Relaxed structures from a DFT study of interstitial N in ZrO2 (P21/c)

They can include metastable forms, forms that only their symmetry keeps from distorting, and reference structures, such as a clean host or a free molecule. Many lattices were held, and may come from another functional. Learned potentials proposed many of the starting structures, and made any amorphous part.

A supercell with the defect (1 N, 96 O and 48 Zr atoms, charge +3), relaxed in r2SCAN:
145
Lattice="-4.2917 -10.4497 -5.2508 4.2917 -10.4497 5.2508 -11.1685 5.2249 5.2802" pbc="T T T"
Zr -3.386 -10.225 -3.731
O -4.967 -9.108 -2.76
O -4.466 -11.798 -2.512
O -4.483 -6.564 -2.512
O -2.644 -14.834 -1.781
O -7.79 -9.591 -1.809
O -2.634 -9.558 -1.842
O -2.598 -4.212 -1.844
Zr -6.05 -10.656 -1.506
Zr -6.104 -5.494 -1.532
Zr -3.808 -13.279 -1.074
Zr -8.983 -8.072 -1.094
Zr -3.814 -8.044 -1.098
O -2.066 -17.522 -0.883
O -7.233 -12.159 -0.788
O -2.085 -12.189 -0.808
O -12.408 -6.964 -0.782
O -7.254 -6.985 -0.808
O -2.102 -6.921 -0.78
O -0.214 -19.648 -0.154
O -5.389 -14.403 -0.091
O -0.238 -14.397 -0.114
O -10.557 -9.181 -0.09
O -5.369 -9.174 -0.107
O -0.239 -9.193 -0.118
O -10.574 -3.953 -0.085
O -5.435 -4.003 -0.119
O -0.272 -3.947 -0.094
O -4.89 -11.71 0.122
O -10.072 -6.498 0.135
O -4.918 -6.505 0.117
O -3.044 -3.468 0.726
O -3.076 -13.916 0.84
O -8.205 -8.736 0.811
O -3.015 -8.73 0.802
O -13.374 -3.476 0.842
O -8.235 -3.507 0.815
Zr -1.331 -18.068 1.111
Zr -1.354 -12.855 1.093
Zr -6.461 -12.818 1.116
Zr -11.631 -7.627 1.128
Zr -6.491 -7.622 1.116
Zr -1.327 -7.611 1.115
Zr -11.64 -2.389 1.148
Zr -6.541 -2.398 1.136
Zr -1.302 -2.467 1.21
Zr 0.876 -10.304 1.42
Zr 0.904 -15.447 1.514
Zr -9.391 -10.231 1.539
Zr -4.233 -10.219 1.525
Zr -9.413 -5.014 1.546
Zr -4.256 -5.017 1.519
Zr 0.917 -5.027 1.539
Zr -4.24 0.207 1.538
Zr -4.27 -15.436 1.564
O -2.514 -16.523 1.778
O -2.474 -11.298 1.82
O -12.853 -6.115 1.828
O -7.689 -6.121 1.843
O -2.533 -6.102 1.826
O -2.524 -0.931 1.849
O -7.681 -11.347 1.853
O -7.704 -0.898 1.852
O -5.843 -14.315 2.543
O -0.707 -14.35 2.518
O -10.981 -9.127 2.54
O -5.803 -9.099 2.524
O -10.983 -3.883 2.542
O -5.821 -3.877 2.503
O -0.671 -3.872 2.546
O -5.837 1.326 2.53
O -0.456 -9.098 2.555
O -5.333 -6.551 2.742
O -5.351 -1.332 2.747
O -5.348 -17.021 2.762
O -10.498 -11.806 2.752
O -5.324 -11.773 2.753
O -0.146 -11.802 2.757
O -10.516 -6.577 2.757
O -0.232 -6.519 2.768
O -10.516 -1.344 2.784
O -3.509 -14.801 3.449
O -8.621 -9.543 3.438
O -3.451 -9.529 3.428
O -3.48 -4.291 3.393
O -8.683 -14.819 3.451
O -8.648 -4.327 3.461
O -8.643 0.85 3.464
Zr -12.062 -10.67 3.747
Zr -6.9 -10.654 3.736
Zr -1.793 -10.677 3.744
Zr -12.09 -5.441 3.724
Zr -6.917 -5.425 3.733
Zr -1.819 -5.41 3.749
Zr -6.92 -15.893 3.765
Zr -12.085 -0.206 3.761
Zr -6.907 -0.224 3.752
O 1.641 -9.767 3.864
Zr 0.297 -13.383 4.137
Zr -4.675 -2.793 4.14
Zr -4.706 -13.28 4.167
Zr -9.781 -13.231 4.181
Zr -9.828 -8.067 4.155
Zr -4.679 -8.04 4.153
Zr 0.368 -7.873 4.248
Zr -9.842 -2.83 4.179
Zr -9.79 2.328 4.191
O -2.978 -12.176 4.445
O -8.101 -12.153 4.485
O 2.005 -11.733 4.517
O -8.143 -6.9 4.508
O -2.96 -6.941 4.469
O -8.118 -1.741 4.484
N 1.351 -10.646 4.739
O -1.1 -9.191 5.145
O -6.227 -3.935 5.128
O -6.261 -9.16 5.152
O -11.019 3.906 5.329
O -0.686 -11.788 5.376
O -10.942 -11.706 5.382
O -5.78 -11.711 5.392
O -10.93 -6.496 5.375
O -5.774 -6.483 5.356
O -0.645 -6.481 5.388
O -10.925 -1.277 5.416
O -5.768 -1.264 5.374
O -3.875 -3.489 6.036
O -9.066 -8.719 6.063
O -3.932 -8.723 6.08
O -9.085 1.721 6.101
O 1.164 -8.594 6.164
O -9.066 -3.544 6.169
Zr -7.341 -7.64 6.338
Zr -7.344 -2.38 6.349
Zr -2.218 -7.647 6.395
Zr -5.011 -4.991 6.704
Zr -5.123 -10.238 6.795
O -8.562 -11.325 7.121
O -3.347 -6.091 7.072
O -8.537 -0.88 7.088
O -8.516 -6.104 7.234
O -6.645 -3.894 7.737
O -6.688 -9.106 7.794
O -6.063 -6.617 7.956
Zr -7.38 -5.42 8.863
